Relaxed surfaces of PtNi2Ir2 (I4/mmm)

Miller indices refer to the conventional cell with roughly a = 2.7 Å, c = 17.9 Å. A slab's termination, or an adsorbate's site, needn't be the most stable one. Unless it was free, the lattice is the bulk crystal's, which may come from another functional.

A (105) slab (12 Ir, 12 Ni and 6 Pt atoms), relaxed in PBEsol:
30
Lattice="2.6804 0 0 -1.3402 11.1711 0 0 0 25.096" pbc="T T F"
Ni 1.34 0.575 7.223
Ir 0 2.798 7.199
Pt 1.34 9.533 7.189
Ir 1.34 5.095 7.282
Ni 0 7.243 7.252
Ir 0 1.198 9.308
Ni 0 10.181 9.337
Ir 1.34 3.514 9.352
Ni 0 5.708 9.359
Pt 1.34 7.949 9.357
Ni 0 4.105 11.449
Ir 1.34 10.794 11.443
Ir 1.34 1.921 11.49
Pt 1.34 6.355 11.493
Ni 0 8.608 11.489
Ni 0 2.48 13.607
Pt 1.34 4.733 13.603
Ni 0 6.983 13.647
Ir 1.34 9.166 13.606
Ir 1.34 0.294 13.653
Pt 1.34 3.138 15.739
Ni 0 5.379 15.737
Ir 1.34 7.573 15.744
Ni 0 0.907 15.759
Ir 0 9.889 15.788
Ni 0 3.844 17.844
Ir 1.34 5.993 17.814
Pt 1.34 1.555 17.907
Ir 0 8.29 17.897
Ni 1.34 10.513 17.873

A (001) slab (4 Ir, 4 Ni and 2 Pt atoms), relaxed in PBEsol with the first 4 atoms held:
10
Lattice="2.6804 0 0 0 2.6804 0 0 0 30.3973" pbc="T T F"
Ir 1.34 1.34 12.567
Ni 0 0 14.299
Pt 1.34 1.34 16.098
Ni 0 0 17.897
Pt 0 0 7.193
Ni 1.34 1.34 8.948
Ir 0 0 10.691
Ir 1.34 1.34 19.641
Ir 0 0 21.525
Ni 1.34 1.34 23.168

A (103) slab (12 Ir, 12 Ni and 6 Pt atoms), relaxed in PBEsol with the first 12 atoms held:
30
Lattice="2.6804 0 0 -1.3402 9.8008 0 0 0 28.4749" pbc="T T F"
Ni 0 3.212 11.537
Ir 1.34 1.083 12.049
Ir 1.34 8.623 12.502
Ni 0 6.494 13.013
Pt 1.34 4.303 13.497
Ni 0 2.113 13.982
Ir 0 9.784 14.493
Ir 1.34 7.523 14.946
Ni 0 5.394 15.458
Pt 1.34 3.204 15.942
Ni 0 1.013 16.426
Ir 0 8.685 16.938
Ir 1.34 3.233 7.301
Ir 0 1.026 7.683
Ni 0 8.686 8.163
Pt 1.34 6.525 8.556
Ni 0 4.366 9.097
Ir 1.34 2.191 9.645
Ir 1.34 9.708 10.084
Ni 0 7.577 10.553
Pt 1.34 5.407 11.054
Ir 1.34 6.44 17.396
Ni 0 4.314 17.869
Pt 1.34 2.138 18.353
Ni 1.34 9.765 18.821
Ir 0 7.582 19.42
Ir 1.34 5.332 19.765
Ni 0 3.279 20.274
Pt 1.34 1.114 20.805
Ni 1.34 8.803 21.089

A (107) slab (24 Ir, 24 Ni and 12 Pt atoms), relaxed in PBEsol:
60
Lattice="2.6804 0 0 0 25.9152 0 0 0 25.4135" pbc="T T F"
Pt 0 0.117 7.256
Ni 1.34 2.234 7.61
Ni 0 15.235 7.641
Ir 1.34 17.353 7.916
Ir 0 4.384 7.95
Ir 1.34 6.632 8.4
Ir 0 19.573 8.37
Ni 1.34 21.693 8.645
Ni 0 8.752 8.689
Pt 0 23.93 8.891
Pt 1.34 11 9.008
Ni 1.34 0.248 9.415
Ni 0 13.174 9.359
Ir 1.34 15.341 9.716
Ir 0 2.455 9.779
Ir 1.34 4.723 10.193
Ir 0 17.651 10.159
Ni 0 6.881 10.536
Ni 1.34 19.827 10.5
Pt 0 22.051 10.828
Pt 1.34 9.086 10.89
Ni 0 11.3 11.225
Ni 1.34 24.26 11.169
Ir 0 0.517 11.558
Ir 1.34 13.463 11.571
Ir 1.34 2.776 12.046
Ir 0 15.723 11.995
Ni 1.34 17.871 12.314
Ni 0 4.921 12.365
Pt 1.34 7.135 12.726
Pt 0 20.094 12.688
Ni 1.34 22.309 13.049
Ni 0 9.358 13.1
Ir 1.34 11.507 13.419
Ir 0 24.453 13.368
Ir 0 13.767 13.843
Ir 1.34 0.797 13.855
Ni 0 2.969 14.244
Ni 1.34 15.93 14.189
Pt 0 18.143 14.524
Pt 1.34 5.179 14.585
Ni 0 7.402 14.913
Ni 1.34 20.349 14.877
Ir 0 22.506 15.22
Ir 1.34 9.578 15.254
Ir 1.34 24.774 15.634
Ir 0 11.888 15.698
Ni 0 1.066 15.998
Ni 1.34 14.055 16.054
Pt 0 16.23 16.405
Pt 1.34 3.299 16.523
Ni 1.34 18.477 16.725
Ni 0 5.536 16.769
Ir 1.34 7.657 17.043
Ir 0 20.597 17.013
Ir 0 9.877 17.498
Ir 1.34 22.846 17.463
Ni 1.34 11.994 17.773
Ni 0 24.996 17.804
Pt 1.34 1.198 18.158
